Relaxed surfaces of ThAl2Ge2 (P-3m1)

Miller indices refer to the conventional cell with roughly a = 4.3 Å, c = 6.5 Å. A slab's termination, or an adsorbate's site, needn't be the most stable one. Unless it was free, the lattice is the bulk crystal's, which may come from another functional.

A (01-11) slab (6 Al, 6 Ge and 3 Th atoms), relaxed in r2SCAN:
15
Lattice="4.2997 0 0 -2.1498 7.753 0 0 0 24.2045" pbc="T T F"
Ge 0 5.417 8.592
Ge 2.149 1.937 8.846
Th 2.15 7.615 9.079
Al 0 2.986 9.581
Al 2.149 4.574 9.953
Al 0 6.292 11.073
Th 2.15 1.788 12.102
Ge 0 4.001 12.126
Ge 2.15 7.329 12.079
Al 2.15 5.038 13.132
Al 0.001 6.756 14.252
Al 0 0.591 14.623
Th -0.001 3.715 15.126
Ge 2.15 1.64 15.358
Ge 2.15 5.912 15.613

A (01-11) slab with H added as an adsorbate (12 Al, 12 Ge, 1 H and 6 Th atoms), relaxed in r2SCAN with the first 16 atoms held:
31
Lattice="2.1498 7.753 0 -8.5994 0 0 0 0 24.2045" pbc="T T F"
Ge -4.3 5.417 7.342
Ge 0 5.417 7.342
Ge -6.45 1.937 7.596
Ge -2.15 1.937 7.596
Th -6.449 7.615 7.829
Th -2.149 7.615 7.829
Al -4.3 2.986 8.331
Al 0 2.986 8.331
Al -6.451 4.574 8.703
Al -2.151 4.574 8.703
Al -4.3 6.292 9.823
Al 0 6.292 9.823
Ge -6.45 7.329 10.829
Ge -2.15 7.329 10.829
Th -6.45 1.788 10.852
Th -2.15 1.788 10.852
Ge -4.308 4.002 10.847
Ge 0.008 3.993 10.848
Al -2.157 5.041 11.83
Al -6.448 5.059 11.904
Al -4.494 6.787 13.138
Al 0.19 6.781 13.135
Al -4.308 0.464 13.423
Th -4.282 3.61 13.827
Th -0.026 3.638 13.82
Ge -6.529 1.512 13.998
Ge -2.076 1.488 14.003
Ge -2.156 5.809 14.311
Ge -6.447 5.658 14.513
Al 0.011 0.389 15.105
H 0.014 0.49 16.692

A (01-11) slab with N added as an adsorbate (12 Al, 12 Ge, 1 N and 6 Th atoms), relaxed in r2SCAN with the first 16 atoms held:
31
Lattice="2.1498 7.753 0 -8.5994 0 0 0 0 24.2045" pbc="T T F"
Ge -4.3 5.417 7.342
Ge 0 5.417 7.342
Ge -6.45 1.937 7.596
Ge -2.15 1.937 7.596
Th -6.449 7.615 7.829
Th -2.149 7.615 7.829
Al -4.3 2.986 8.331
Al 0 2.986 8.331
Al -6.451 4.574 8.703
Al -2.151 4.574 8.703
Al -4.3 6.292 9.823
Al 0 6.292 9.823
Ge -6.45 7.329 10.829
Ge -2.15 7.329 10.829
Th -6.45 1.788 10.852
Th -2.15 1.788 10.852
Ge -4.271 4.005 10.903
Ge -0.025 3.978 10.888
Al -6.475 5.016 11.83
Al -2.115 5.002 11.9
Al -4.299 6.684 12.719
Al -0.008 6.86 13.012
Al 0.065 0.712 13.294
Al -4.368 0.619 13.389
Ge -2.157 1.735 14.038
Th -4.515 3.746 14.052
Th 0.219 3.757 14.068
Ge -2.155 5.911 14.313
Ge -6.431 6.139 14.263
Ge -6.463 1.268 14.768
N -6.445 3.148 14.976

A (01-11) slab with N added as an adsorbate (12 Al, 12 Ge, 1 N and 6 Th atoms), relaxed in r2SCAN with the first 16 atoms held:
31
Lattice="2.1498 7.753 0 -8.5994 0 0 0 0 24.2045" pbc="T T F"
Ge -4.3 5.417 7.342
Ge 0 5.417 7.342
Ge -6.45 1.937 7.596
Ge -2.15 1.937 7.596
Th -6.449 7.615 7.829
Th -2.149 7.615 7.829
Al -4.3 2.986 8.331
Al 0 2.986 8.331
Al -6.451 4.574 8.703
Al -2.151 4.574 8.703
Al -4.3 6.292 9.823
Al 0 6.292 9.823
Ge -6.45 7.329 10.829
Ge -2.15 7.329 10.829
Th -6.45 1.788 10.852
Th -2.15 1.788 10.852
Ge -4.371 3.978 10.896
Ge 0.068 3.985 10.899
Al -2.148 4.955 11.626
Al -6.465 4.957 11.996
Al -4.372 6.707 12.698
Al 0.147 6.837 12.883
Al -4.413 0.805 13.267
Al 0.165 0.656 13.473
Ge -2.124 1.485 14.023
Ge -2.138 6.155 13.973
Ge -6.439 2.008 14.11
Th -4.044 3.832 14.071
Th -0.232 3.844 14.074
Ge -6.375 5.976 14.383
N -2.144 4.614 15.048

A (01-11) slab (12 Al, 12 Ge and 6 Th atoms), relaxed in r2SCAN with the first 16 atoms held:
30
Lattice="2.1498 7.753 0 -8.5994 0 0 0 0 24.2045" pbc="T T F"
Ge -4.3 5.417 7.342
Ge 0 5.417 7.342
Ge -6.45 1.937 7.596
Ge -2.15 1.937 7.596
Th -6.449 7.615 7.829
Th -2.149 7.615 7.829
Al -4.3 2.986 8.331
Al 0 2.986 8.331
Al -6.451 4.574 8.703
Al -2.151 4.574 8.703
Al -4.3 6.292 9.823
Al 0 6.292 9.823
Ge -6.45 7.329 10.829
Ge -2.15 7.329 10.829
Th -6.45 1.788 10.852
Th -2.15 1.788 10.852
Ge -4.298 3.998 10.87
Ge -0.001 3.998 10.869
Al -6.449 5.021 11.839
Al -2.151 5.022 11.843
Al -4.296 6.746 12.944
Al 0.003 6.74 12.934
Al -4.293 0.579 13.387
Al -0.003 0.58 13.386
Th -4.3 3.715 13.864
Th 0 3.713 13.862
Ge -6.447 1.64 14.102
Ge -2.148 1.648 14.117
Ge -6.449 5.9 14.324
Ge -2.147 5.901 14.327
